Relaxed structures: Rb2PdCl3I

Films of Rb2PdCl3I with (110) faces were cut to different thicknesses. Each has the bulk's composition, and bare surfaces. Indices refer to the conventional cell of the ordered crystal (Amm2). The in-plane lattice was held at the bulk's, and all atoms relaxed.

Rb2PdCl3I (Amm2), relaxed in PBEsol:
{"group": "Amm2", "cell": {"a": 4.429, "b": 10.993, "c": 9.767}, "sites": [["Cl", "2b", 0.5, 0, 0.0142], ["Cl", "4e", 0.5, 0.2091, 0.2529], ["I", "2b", 0.5, 0, 0.5171], ["Pd", "2b", 0.5, 0, 0.254], ["Rb", "4d", 0, 0.2266, 0.999]]}

Rb2PdCl3I (Amm2), relaxed in r2SCAN+rVV10:
{"group": "Amm2", "cell": {"a": 4.388, "b": 11.102, "c": 9.621}, "sites": [["Cl", "2b", 0.5, 0, 0.0082], ["Cl", "4e", 0.5, 0.2088, 0.2531], ["I", "2b", 0.5, 0, 0.5248], ["Pd", "2b", 0.5, 0, 0.255], ["Rb", "4d", 0, 0.2253, 0.9975]]}

The (110) surface of Rb2PdCl3I (Amm2), 4.1 Å film, relaxed in HSE06:
14
Lattice="10.0391 0 0 0 12.1375 0 0 0 16.9163" pbc="T T F"
Cl 8.338 8.844 7.013
I 5.085 10.075 7.028
Rb 4.118 1.421 7.26
Cl 1.486 3.118 7.816
Cl 4.5 4.467 7.946
Pd 7.416 10.689 8.049
Rb 1.292 8.678 8.249
Rb 6.311 6.985 8.667
Pd 2.397 4.973 8.867
Cl 9.52 11.195 8.971
Cl 6.505 0.408 9.1
Rb 9.138 2.104 9.656
I 0.065 5.587 9.888
Cl 3.319 6.819 9.903

The (110) surface of Rb2PdCl3I (Amm2), 4.1 Å film, relaxed in PBEsol:
14
Lattice="9.7672 0 0 0 11.8517 0 0 0 16.9163" pbc="T T F"
Cl 8.156 8.627 6.93
I 4.913 9.789 6.989
Rb 3.958 1.375 7.279
Cl 1.383 3.11 7.776
Cl 4.408 4.37 7.985
Pd 7.21 10.407 8.023
Rb 1.334 8.44 8.195
Rb 6.218 6.854 8.721
Pd 2.326 4.887 8.894
Cl 9.291 10.924 8.931
Cl 6.266 0.332 9.14
Rb 8.841 2.067 9.637
I 0.029 5.505 9.927
Cl 3.273 6.667 9.987

The (110) surface of Rb2PdCl3I (Amm2), 4.1 Å film, relaxed in r2SCAN:
14
Lattice="9.8557 0 0 0 12.0605 0 0 0 16.9163" pbc="T T F"
Cl 8.231 8.783 6.922
I 4.932 9.946 7.003
Rb 3.99 1.399 7.253
Cl 1.398 3.168 7.776
Cl 4.458 4.43 8.006
Pd 7.271 10.587 8.017
Rb 1.365 8.606 8.182
Rb 6.293 6.957 8.734
Pd 2.343 4.976 8.9
Cl 9.386 11.133 8.91
Cl 6.326 0.335 9.14
Rb 8.918 2.104 9.663
I 0.004 5.617 9.913
Cl 3.303 6.78 9.994

The (110) surface of Rb2PdCl3I (Amm2), 4.1 Å film, relaxed in r2SCAN+rVV10:
14
Lattice="9.6212 0 0 0 11.9358 0 0 0 16.9163" pbc="T T F"
Cl 8.097 8.708 6.85
I 4.787 9.797 6.941
Rb 3.821 1.359 7.214
Cl 1.296 3.184 7.78
Pd 7.1 10.467 7.974
Cl 4.389 4.348 8.05
Rb 1.403 8.513 8.2
Rb 6.213 6.889 8.716
Pd 2.29 4.935 8.943
Cl 9.2 11.054 8.866
Cl 6.106 0.282 9.136
Rb 8.631 2.107 9.703
I 9.598 5.605 9.975
Cl 3.286 6.695 10.067

The (110) surface of Rb2PdCl3I (Amm2), 6.2 Å film, relaxed in HSE06:
21
Lattice="10.0391 0 0 0 12.1375 0 0 0 18.9707" pbc="T T F"
Rb 4.877 2.55 6.632
Cl 7.499 8.744 6.666
I 4.848 11.059 6.932
Pd 7.452 10.988 7.206
Cl 9.77 10.945 7.408
Cl 7.442 1.1 7.82
Rb 5.238 7.94 8.714
Cl 2.611 2.142 8.88
Rb 9.859 8.075 8.948
I 0.03 4.373 9.485
Pd 2.61 4.373 9.485
Cl 4.99 4.373 9.485
Rb 9.859 0.671 10.022
Cl 2.611 6.604 10.091
Rb 5.238 0.806 10.257
Cl 7.442 7.646 11.15
Cl 9.77 9.938 11.562
Pd 7.452 9.895 11.765
I 4.848 9.824 12.038
Cl 7.499 0.002 12.305
Rb 4.877 6.195 12.339

The (110) surface of Rb2PdCl3I (Amm2), 6.2 Å film, relaxed in PBEsol:
21
Lattice="9.7672 0 0 0 11.8517 0 0 0 18.9707" pbc="T T F"
Rb 4.751 2.569 6.659
Cl 7.292 8.553 6.669
I 4.675 10.85 6.991
Pd 7.253 10.77 7.254
Cl 9.56 10.725 7.42
Cl 7.268 1.148 7.865
Rb 5.096 7.771 8.745
Cl 2.519 2.072 8.826
Rb 9.591 7.902 8.92
Pd 2.527 4.27 9.485
Cl 4.885 4.27 9.485
I 9.73 4.27 9.485
Rb 9.591 0.638 10.051
Cl 2.519 6.468 10.145
Rb 5.096 0.769 10.226
Cl 7.268 7.392 11.105
Cl 9.56 9.667 11.551
Pd 7.253 9.621 11.716
I 4.675 9.541 11.98
Rb 4.751 5.971 12.312
Cl 7.292 11.839 12.302

The (110) surface of Rb2PdCl3I (Amm2), 6.2 Å film, relaxed in r2SCAN:
21
Lattice="9.8557 0 0 0 12.0605 0 0 0 18.9707" pbc="T T F"
Rb 4.813 2.599 6.617
Cl 7.367 8.702 6.658
I 4.708 11.023 6.994
Pd 7.322 10.944 7.252
Cl 9.656 10.909 7.41
Cl 7.334 1.141 7.873
Rb 5.126 7.866 8.72
Cl 2.532 2.129 8.803
Rb 9.701 8.041 8.909
Pd 2.528 4.345 9.485
Cl 4.923 4.345 9.485
I 9.793 4.345 9.485
Rb 9.701 0.65 10.062
Cl 2.532 6.561 10.168
Rb 5.126 0.824 10.251
Cl 7.334 7.549 11.098
Cl 9.656 9.842 11.56
Pd 7.322 9.807 11.719
I 4.708 9.727 11.976
Cl 7.367 12.049 12.313
Rb 4.813 6.091 12.354

The (110) surface of Rb2PdCl3I (Amm2), 6.2 Å film, relaxed in r2SCAN+rVV10:
21
Lattice="9.6212 0 0 0 11.9358 0 0 0 18.9707" pbc="T T F"
Rb 4.747 2.601 6.589
Cl 7.193 8.608 6.673
I 4.546 10.919 7.076
Pd 7.158 10.838 7.299
Cl 9.494 10.814 7.416
Cl 7.186 1.15 7.926
Cl 2.428 2.127 8.688
Rb 4.963 7.736 8.716
Rb 9.515 7.968 8.883
Pd 2.424 4.3 9.485
Cl 4.818 4.3 9.485
I 9.457 4.3 9.485
Rb 9.515 0.633 10.088
Rb 4.963 0.865 10.255
Cl 2.428 6.473 10.283
Cl 7.186 7.45 11.045
Cl 9.494 9.723 11.555
Pd 7.158 9.698 11.672
I 4.546 9.617 11.895
Cl 7.193 11.928 12.298
Rb 4.747 6 12.381

The (110) surface of Rb2PdCl3I (Amm2), 8.2 Å film, relaxed in HSE06:
28
Lattice="10.0391 0 0 0 12.1375 0 0 0 21.0251" pbc="T T F"
Rb 5.033 2.44 6.627
Cl 7.538 8.922 6.647
I 4.793 11.039 7.193
Pd 7.391 11.082 7.464
Cl 9.718 11.176 7.639
Cl 7.276 1.088 8.347
Cl 2.558 2.262 8.592
Rb 5.317 7.775 8.628
Rb 9.949 8.222 8.675
I 10.008 4.498 9.082
Pd 2.553 4.474 9.217
Cl 4.918 4.486 9.191
Cl 2.558 6.668 9.982
Rb 9.958 0.931 10.257
Rb 4.938 0.898 10.768
Cl 7.578 7.299 11.043
Pd 7.573 9.493 11.808
Cl 9.937 9.481 11.834
I 4.988 9.469 11.943
Rb 4.929 5.745 12.35
Rb 0.297 6.192 12.397
Cl 7.578 11.705 12.433
Cl 2.257 0.741 12.678
Cl 4.698 2.791 13.386
Pd 2.372 2.885 13.561
I 9.812 2.928 13.832
Cl 2.519 5.045 14.378
Rb 0.013 11.527 14.398

The (110) surface of Rb2PdCl3I (Amm2), 8.2 Å film, relaxed in PBEsol:
28
Lattice="9.7672 0 0 0 11.8517 0 0 0 21.0251" pbc="T T F"
Rb 4.888 2.427 6.66
Cl 7.323 8.737 6.655
I 4.611 10.824 7.319
Pd 7.194 10.864 7.513
Cl 9.507 10.963 7.618
Cl 7.11 1.143 8.384
Cl 2.471 2.164 8.611
Rb 5.179 7.594 8.649
Rb 9.673 8.054 8.695
I 9.683 4.383 9.138
Cl 4.828 4.34 9.258
Pd 2.482 4.351 9.273
Cl 2.498 6.526 10.04
Rb 9.694 0.862 10.299
Rb 4.81 0.924 10.726
Cl 7.382 7.111 10.985
Pd 7.365 9.287 11.752
Cl 9.712 9.298 11.767
I 4.8 9.254 11.887
Rb 4.789 5.584 12.33
Rb 0.295 6.044 12.376
Cl 7.355 11.474 12.414
Cl 2.226 0.643 12.641
Cl 4.624 2.675 13.408
Pd 2.311 2.774 13.512
I 9.495 2.814 13.706
Cl 2.439 4.901 14.37
Rb 0.005 11.211 14.365

The (110) surface of Rb2PdCl3I (Amm2), 8.2 Å film, relaxed in r2SCAN:
28
Lattice="9.8557 0 0 0 12.0605 0 0 0 21.0251" pbc="T T F"
Rb 4.927 2.447 6.623
Cl 7.403 8.866 6.638
I 4.641 10.98 7.284
Pd 7.257 11.022 7.496
Cl 9.597 11.133 7.608
Cl 7.166 1.123 8.363
Cl 2.487 2.196 8.615
Rb 5.213 7.687 8.614
Rb 9.803 8.185 8.676
I 9.759 4.452 9.139
Pd 2.496 4.402 9.288
Cl 4.877 4.39 9.263
Cl 2.527 6.605 10.062
Rb 9.777 0.87 10.298
Rb 4.85 0.948 10.727
Cl 7.455 7.273 10.963
Pd 7.424 9.476 11.737
Cl 9.805 9.488 11.762
I 4.831 9.426 11.886
Rb 4.875 5.693 12.349
Rb 0.285 6.191 12.411
Cl 7.415 11.682 12.411
Cl 2.238 0.695 12.662
Cl 4.669 2.745 13.418
Pd 2.329 2.856 13.53
I 9.569 2.898 13.741
Cl 2.475 5.012 14.387
Rb -0.001 11.432 14.402

The (110) surface of Rb2PdCl3I (Amm2), 8.2 Å film, relaxed in r2SCAN+rVV10:
28
Lattice="9.6212 0 0 0 11.9358 0 0 0 21.0251" pbc="T T F"
Rb 4.793 2.412 6.616
Cl 7.248 8.757 6.648
I 4.487 10.854 7.36
Pd 7.104 10.903 7.522
Cl 9.441 11.029 7.6
Cl 7.023 1.132 8.365
Cl 2.374 2.137 8.603
Rb 5.067 7.55 8.575
Rb 0.012 8.103 8.68
I 9.445 4.394 9.223
Pd 2.412 4.317 9.34
Cl 4.793 4.282 9.298
Cl 2.475 6.504 10.142
Rb 9.543 0.814 10.336
Rb 4.732 0.985 10.689
Cl 7.286 7.231 10.883
Pd 7.223 9.417 11.685
Cl 9.603 9.452 11.727
I 4.634 9.341 11.802
Rb 4.822 5.632 12.345
Rb 0.256 6.184 12.45
Cl 7.184 11.598 12.422
Cl 2.212 0.667 12.66
Cl 4.631 2.706 13.425
Pd 2.294 2.831 13.503
I 9.298 2.881 13.665
Cl 2.438 4.978 14.377
Rb 9.604 11.323 14.409

The (110) surface of Rb2PdCl3I (Amm2), 10.3 Å film, relaxed in HSE06:
35
Lattice="10.0391 0 0 0 12.1375 0 0 0 23.0794" pbc="T T F"
Rb 5.019 2.415 6.626
Cl 7.52 8.836 6.567
I 4.812 11.013 7.072
Pd 7.41 11.005 7.367
Cl 9.737 11.054 7.543
Cl 7.335 1.024 8.242
Rb 5.204 7.667 8.437
Cl 2.546 2.21 8.634
Rb 9.958 8.073 8.598
Cl 4.919 4.405 9.293
I 10 4.412 9.336
Pd 2.544 4.404 9.351
Cl 2.551 6.586 10.124
Rb 10.023 0.728 10.221
Rb 4.988 1.106 10.622
Cl 7.516 7.407 10.783
I 4.906 9.594 11.54
Pd 7.503 9.594 11.54
Cl 9.853 9.594 11.54
Cl 7.516 11.781 12.297
Rb 4.988 5.944 12.458
Rb 10.023 6.322 12.859
Cl 2.551 0.464 12.955
Pd 2.544 2.647 13.729
I 10 2.638 13.744
Cl 4.919 2.645 13.786
Cl 2.546 4.84 14.445
Rb 9.958 11.115 14.481
Rb 5.204 11.52 14.642
Cl 7.335 6.027 14.838
Cl 9.737 8.134 15.536
Pd 7.41 8.182 15.712
I 4.812 8.175 16.007
Rb 5.019 4.635 16.453
Cl 7.52 10.351 16.512

The (110) surface of Rb2PdCl3I (Amm2), 10.3 Å film, relaxed in PBEsol:
35
Lattice="9.7672 0 0 0 11.8517 0 0 0 23.0794" pbc="T T F"
Cl 7.287 8.653 6.642
Rb 4.928 2.416 6.703
I 4.631 10.816 7.293
Pd 7.214 10.787 7.493
Cl 9.53 10.829 7.58
Cl 7.192 1.077 8.352
Rb 5.038 7.488 8.509
Cl 2.462 2.149 8.628
Rb 9.68 7.893 8.641
Pd 2.461 4.302 9.412
Cl 4.814 4.304 9.362
I 9.662 4.3 9.401
Cl 2.457 6.453 10.229
Rb 0.023 0.689 10.29
Rb 4.85 1.097 10.62
Cl 7.318 7.198 10.781
I 4.727 9.368 11.54
Pd 7.302 9.368 11.54
Cl 9.638 9.368 11.54
Cl 7.318 11.538 12.299
Rb 4.85 5.787 12.459
Rb 0.023 6.195 12.789
Cl 2.457 0.431 12.851
Pd 2.461 2.582 13.668
Cl 4.814 2.581 13.717
I 9.662 2.584 13.678
Rb 9.68 10.842 14.439
Cl 2.462 4.735 14.451
Rb 5.038 11.248 14.571
Cl 7.192 5.807 14.728
Cl 9.53 7.907 15.5
Pd 7.214 7.948 15.586
I 4.631 7.92 15.786
Rb 4.928 4.468 16.376
Cl 7.287 10.082 16.438

The (110) surface of Rb2PdCl3I (Amm2), 10.3 Å film, relaxed in r2SCAN:
35
Lattice="9.8557 0 0 0 12.0605 0 0 0 23.0794" pbc="T T F"
Cl 7.365 8.803 6.614
Rb 4.981 2.459 6.659
I 4.667 10.998 7.232
Pd 7.282 10.965 7.466
Cl 9.624 11.011 7.57
Cl 7.255 1.072 8.333
Rb 5.071 7.609 8.474
Cl 2.484 2.19 8.617
Rb 9.792 8.033 8.618
Pd 2.469 4.366 9.405
Cl 4.858 4.376 9.359
I 9.733 4.368 9.363
Cl 2.469 6.545 10.226
Rb 0.03 0.7 10.294
Rb 4.899 1.124 10.623
Cl 7.383 7.34 10.768
I 4.76 9.533 11.54
Pd 7.365 9.533 11.54
Cl 9.731 9.533 11.54
Cl 7.383 11.725 12.312
Rb 4.899 5.881 12.456
Rb 0.03 6.305 12.786
Cl 2.469 0.46 12.854
Pd 2.469 2.639 13.675
Cl 4.858 2.629 13.72
I 9.733 2.638 13.716
Cl 2.484 4.816 14.462
Rb 9.792 11.033 14.462
Rb 5.071 11.457 14.606
Cl 7.255 5.933 14.746
Cl 9.624 8.055 15.51
Pd 7.282 8.101 15.614
I 4.667 8.068 15.847
Rb 4.981 4.547 16.42
Cl 7.365 10.263 16.466

The (110) surface of Rb2PdCl3I (Amm2), 10.3 Å film, relaxed in r2SCAN+rVV10:
35
Lattice="9.6212 0 0 0 11.9358 0 0 0 23.0794" pbc="T T F"
Cl 7.187 8.704 6.642
Rb 4.887 2.453 6.671
I 4.507 10.898 7.338
Pd 7.123 10.854 7.519
Cl 9.465 10.899 7.585
Cl 7.122 1.085 8.37
Rb 4.921 7.512 8.497
Cl 2.398 2.153 8.599
Rb 9.589 7.941 8.633
Pd 2.386 4.301 9.442
Cl 4.774 4.313 9.391
I 9.418 4.302 9.405
Rb 0.054 0.67 10.327
Cl 2.391 6.463 10.295
Rb 4.789 1.125 10.616
Cl 7.207 7.251 10.76
I 4.585 9.434 11.54
Pd 7.186 9.434 11.54
Cl 9.553 9.434 11.54
Cl 7.207 11.618 12.319
Rb 4.789 5.808 12.464
Cl 2.391 0.47 12.784
Rb 0.054 6.263 12.753
Pd 2.386 2.632 13.638
Cl 4.774 2.62 13.688
I 9.418 2.631 13.674
Rb 9.589 10.928 14.447
Cl 2.398 4.78 14.48
Rb 4.921 11.357 14.583
Cl 7.122 5.848 14.71
Cl 9.465 7.97 15.495
Pd 7.123 8.015 15.56
I 4.507 7.971 15.741
Rb 4.887 4.48 16.408
Cl 7.187 10.164 16.438
